Relaxed structures from a DFT study of Cl at the coincidence interface of Mo(110) with N-terminated TiN(111)

They can include metastable forms and reference structures, such as a clean host or a free molecule. Learned potentials proposed many of the starting structures, and made any amorphous part.

A slab (ClMo83N52Ti39), relaxed in r2SCAN with the first 40 atoms held:
175
Lattice="7.2762 2.5725 0 -1.819 12.8626 0 0 0 32.88" pbc="T T F"
Ti 1.447 0.794 12.41
Ti 2.827 3.326 12.444
Ti 5.783 3.336 12.438
Ti 1.125 11.125 12.406
Ti 4.052 11.103 12.439
Ti 2.544 13.684 12.387
Ti 5.472 13.695 12.376
Ti -0.108 3.313 12.483
Ti 4.223 5.902 12.506
Ti -0.28 8.522 12.495
Ti 5.615 8.504 12.55
Ti 1.272 5.947 12.568
Ti 2.655 8.497 12.605
N 1.364 2.379 13.618
N 4.292 2.438 13.577
N 1.12 12.862 13.637
N 5.439 15.36 13.578
N 2.763 4.922 13.72
N 5.657 4.893 13.733
N -0.326 10.363 13.742
N 4.077 12.933 13.737
N -0.099 4.889 13.768
N 4.308 7.502 13.803
N 2.532 10.395 13.789
N 5.403 10.395 13.829
N 1.118 7.726 13.937
Mo 1.327 3.854 15.044
Mo 4.039 3.883 15.068
Mo 5.771 6.43 15.09
Mo 2.882 6.502 15.072
Mo 1.113 11.383 15.127
Mo 5.624 13.909 15.115
Mo 2.06 1.147 15.241
Mo 6.667 3.719 15.226
Mo -0.511 8.806 15.199
Mo 3.935 11.397 15.161
Mo 2.918 13.994 15.183
Mo 0.17 6.25 15.302
Mo 4.79 8.903 15.285
Mo 2.164 9.014 15.379
Cl 3.926 14.456 3.402
Ti 3.935 14.474 5.603
N 4.283 2.508 6.375
N 4.021 12.762 6.391
N 5.423 15.353 6.354
N 1.359 2.485 6.543
N 5.707 5.086 6.544
N -0.311 10.207 6.538
N 1.068 12.771 6.51
N -0.172 5.086 6.59
N 2.775 5.073 6.571
N 1.239 7.648 6.601
N 4.172 7.651 6.596
N 2.63 10.222 6.574
N 5.571 10.224 6.583
Ti -0.124 1.563 7.254
Ti 2.881 1.618 7.258
Ti 1.303 4.189 7.335
Ti 4.261 4.155 7.271
Ti -0.458 11.917 7.258
Ti 2.568 11.973 7.284
Ti 5.459 11.964 7.292
Ti -0.235 6.796 7.385
Ti 2.711 6.775 7.378
Ti 5.644 6.788 7.368
Ti 1.167 9.364 7.366
Ti 4.102 9.366 7.375
N 1.399 0.776 8.787
N 2.834 3.359 8.826
N -0.115 3.383 8.89
N 5.757 3.434 8.875
N 1.295 5.932 8.921
N 4.218 5.951 8.912
N -0.232 8.477 8.91
N 2.696 8.497 8.923
N 5.627 8.504 8.921
N 1.161 11.042 8.863
N 4.093 11.074 8.853
N 2.499 13.617 8.852
N 5.548 13.596 8.869
Ti 1.366 2.45 9.943
Ti 4.334 2.438 9.876
Ti 4.026 12.793 9.905
Ti 5.407 15.317 9.886
Ti 2.77 5.05 9.999
Ti 5.703 5.056 9.963
Ti -0.295 10.185 9.989
Ti 2.644 10.204 10.022
Ti 1.086 12.742 9.956
Ti -0.157 5.068 10.058
Ti 1.255 7.633 10.096
Ti 4.177 7.651 10.086
Ti 5.599 10.207 10.053
N -0.065 1.629 11.196
N 2.875 1.642 11.165
N 4.27 4.203 11.228
N -0.356 11.936 11.181
N 2.592 11.938 11.206
N 5.518 11.936 11.243
N 3.988 14.502 11.153
N 1.332 4.198 11.268
N -0.209 6.779 11.335
N 2.733 6.769 11.338
N 5.67 6.776 11.307
N 1.201 9.355 11.302
N 4.123 9.356 11.33
Mo 2.982 2.508 17.339
Mo 5.728 2.49 17.34
Mo 0.259 2.511 17.376
Mo 2.099 5.074 17.389
Mo 4.808 5.091 17.383
Mo -0.625 12.757 17.374
Mo 2.093 12.764 17.407
Mo 4.814 12.762 17.417
Mo -0.646 5.048 17.468
Mo 1.176 7.623 17.492
Mo 3.909 7.619 17.484
Mo 0.253 10.208 17.452
Mo 2.998 10.229 17.518
Mo 5.718 10.215 17.491
Mo 2.081 1.206 19.627
Mo 1.199 3.771 19.638
Mo 3.921 3.774 19.626
Mo 6.64 3.777 19.619
Mo 2.975 14.07 19.646
Mo 0.273 6.338 19.681
Mo 3.007 6.341 19.663
Mo 5.738 6.337 19.656
Mo -0.661 8.916 19.677
Mo 2.077 8.921 19.693
Mo 4.815 8.912 19.696
Mo -1.581 11.501 19.651
Mo 1.143 11.499 19.661
Mo 3.881 11.502 19.678
Mo 0.259 2.484 21.862
Mo 2.981 2.488 21.877
Mo 5.707 2.483 21.882
Mo 2.09 5.047 21.886
Mo -0.639 5.056 21.889
Mo 4.811 5.056 21.865
Mo 1.179 7.629 21.894
Mo 3.907 7.628 21.896
Mo 0.265 10.218 21.882
Mo 2.993 10.209 21.888
Mo 5.721 10.217 21.902
Mo -0.655 12.787 21.865
Mo 2.083 12.805 21.882
Mo 4.813 12.791 21.885
Mo 2.102 1.185 24.104
Mo 1.19 3.778 24.11
Mo 3.935 3.763 24.126
Mo 6.638 3.79 24.05
Mo 0.267 6.346 24.138
Mo 3.002 6.346 24.139
Mo 5.743 6.346 24.148
Mo -0.663 8.916 24.115
Mo 4.807 8.916 24.143
Mo -1.581 11.522 24.118
Mo 1.157 11.485 24.061
Mo 3.863 11.511 24.133
Mo 2.99 14.069 24.146
Mo 2.064 8.92 24.155
Mo 0.355 2.436 26.23
Mo 3.064 2.575 26.189
Mo 2.111 5.064 26.235
Mo 4.876 5.051 26.21
Mo 2.928 10.215 26.214
Mo 5.693 10.2 26.234
Mo 0.167 10.256 26.234
Mo 4.741 12.686 26.198
Mo -0.635 5.049 26.259
Mo 1.167 7.641 26.257
Mo 3.906 7.63 26.257
Mo 0.593 12.757 26.403
Mo 5.359 15.379 26.404

A slab (Mo83N52Ti39), relaxed in r2SCAN with the first 40 atoms held:
174
Lattice="7.2762 2.5725 0 -1.819 12.8626 0 0 0 32.88" pbc="T T F"
Ti 1.447 0.794 12.41
Ti 2.827 3.326 12.444
Ti 5.783 3.336 12.438
Ti 1.125 11.125 12.406
Ti 4.052 11.103 12.439
Ti 2.544 13.684 12.387
Ti 5.472 13.695 12.376
Ti -0.108 3.313 12.483
Ti 4.223 5.902 12.506
Ti -0.28 8.522 12.495
Ti 5.615 8.504 12.55
Ti 1.272 5.947 12.568
Ti 2.655 8.497 12.605
N 1.364 2.379 13.618
N 4.292 2.438 13.577
N 1.12 12.862 13.637
N 5.439 15.36 13.578
N 2.763 4.922 13.72
N 5.657 4.893 13.733
N -0.326 10.363 13.742
N 4.077 12.933 13.737
N -0.099 4.889 13.768
N 4.308 7.502 13.803
N 2.532 10.395 13.789
N 5.403 10.395 13.829
N 1.118 7.726 13.937
Mo 1.327 3.854 15.044
Mo 4.039 3.883 15.068
Mo 5.771 6.43 15.09
Mo 2.882 6.502 15.072
Mo 1.113 11.383 15.127
Mo 5.624 13.909 15.115
Mo 2.06 1.147 15.241
Mo 6.667 3.719 15.226
Mo -0.511 8.806 15.199
Mo 3.935 11.397 15.161
Mo 2.918 13.994 15.183
Mo 0.17 6.25 15.302
Mo 4.79 8.903 15.285
Mo 2.164 9.014 15.379
Ti 3.94 14.475 5.73
N 4.294 2.493 6.381
N 4.021 12.779 6.4
N 5.414 15.348 6.359
N 1.36 2.474 6.547
N 5.71 5.085 6.548
N -0.306 10.203 6.545
N 1.059 12.762 6.519
N -0.163 5.083 6.588
N 2.788 5.068 6.572
N 1.244 7.647 6.599
N 4.175 7.655 6.594
N 2.631 10.234 6.576
N 5.577 10.233 6.584
Ti -0.128 1.585 7.295
Ti 2.859 1.603 7.301
Ti 1.307 4.191 7.35
Ti 4.26 4.173 7.305
Ti -0.445 11.896 7.303
Ti 5.48 11.946 7.329
Ti 2.552 11.957 7.324
Ti -0.226 6.792 7.397
Ti 2.716 6.778 7.391
Ti 5.647 6.796 7.381
Ti 1.175 9.354 7.384
Ti 4.106 9.366 7.385
N 1.404 0.777 8.78
N 2.836 3.357 8.819
N 1.159 11.051 8.847
N 4.091 11.078 8.846
N 2.499 13.619 8.85
N -0.113 3.377 8.875
N 5.76 3.437 8.87
N 1.294 5.931 8.908
N 4.22 5.946 8.897
N -0.236 8.483 8.894
N 2.696 8.499 8.909
N 5.627 8.504 8.909
N 5.551 13.598 8.866
Ti 4.338 2.446 9.893
Ti 4.027 12.802 9.919
Ti 5.411 15.328 9.907
Ti 1.369 2.46 9.964
Ti 2.768 5.053 10.012
Ti 5.704 5.062 9.979
Ti -0.294 10.19 10.003
Ti 2.645 10.205 10.032
Ti 1.087 12.754 9.975
Ti -0.159 5.071 10.065
Ti 1.252 7.633 10.101
Ti 4.175 7.65 10.092
Ti 5.596 10.207 10.061
N -0.066 1.63 11.199
N 2.877 1.643 11.169
N 4.27 4.203 11.228
N -0.356 11.936 11.184
N 2.594 11.938 11.208
N 5.519 11.936 11.245
N 3.989 14.503 11.158
N 1.331 4.2 11.269
N -0.21 6.779 11.334
N 2.732 6.771 11.337
N 5.67 6.777 11.306
N 1.2 9.355 11.303
N 4.122 9.357 11.33
Mo 2.982 2.507 17.339
Mo 5.729 2.489 17.341
Mo 0.26 2.511 17.376
Mo 2.1 5.074 17.389
Mo 4.808 5.091 17.383
Mo -0.623 12.756 17.373
Mo 2.094 12.763 17.407
Mo 4.816 12.762 17.417
Mo -0.645 5.048 17.468
Mo 1.177 7.623 17.493
Mo 3.91 7.619 17.484
Mo 0.254 10.208 17.452
Mo 3 10.229 17.519
Mo 5.719 10.215 17.492
Mo 2.084 1.206 19.627
Mo 1.201 3.771 19.638
Mo 3.923 3.774 19.626
Mo 6.642 3.777 19.619
Mo 2.978 14.07 19.646
Mo 0.275 6.338 19.682
Mo 3.009 6.341 19.664
Mo 5.741 6.336 19.656
Mo -0.658 8.916 19.677
Mo 2.079 8.921 19.694
Mo 4.817 8.912 19.697
Mo -1.579 11.501 19.652
Mo 1.146 11.499 19.662
Mo 3.883 11.502 19.678
Mo 0.262 2.484 21.862
Mo 2.984 2.488 21.877
Mo 5.71 2.482 21.882
Mo 2.094 5.046 21.887
Mo -0.636 5.055 21.89
Mo 4.815 5.056 21.866
Mo 1.182 7.629 21.895
Mo 3.91 7.628 21.897
Mo 0.268 10.218 21.883
Mo 2.996 10.209 21.888
Mo 5.724 10.217 21.902
Mo -0.651 12.788 21.865
Mo 2.086 12.804 21.882
Mo 4.816 12.791 21.886
Mo 2.106 1.187 24.103
Mo 1.194 3.777 24.111
Mo 3.939 3.763 24.127
Mo 6.642 3.79 24.051
Mo 0.27 6.346 24.139
Mo 3.005 6.346 24.14
Mo 5.746 6.346 24.15
Mo -0.66 8.917 24.116
Mo 4.81 8.915 24.144
Mo -1.576 11.524 24.121
Mo 1.16 11.485 24.061
Mo 3.867 11.511 24.133
Mo 2.994 14.068 24.147
Mo 2.067 8.92 24.155
Mo 0.358 2.434 26.23
Mo 3.067 2.571 26.188
Mo 2.114 5.064 26.235
Mo 4.878 5.052 26.212
Mo 2.93 10.216 26.215
Mo 5.696 10.2 26.235
Mo 0.168 10.254 26.235
Mo 4.741 12.684 26.2
Mo -0.631 5.049 26.26
Mo 1.171 7.642 26.258
Mo 3.909 7.631 26.258
Mo 0.596 12.754 26.402
Mo 5.36 15.376 26.405
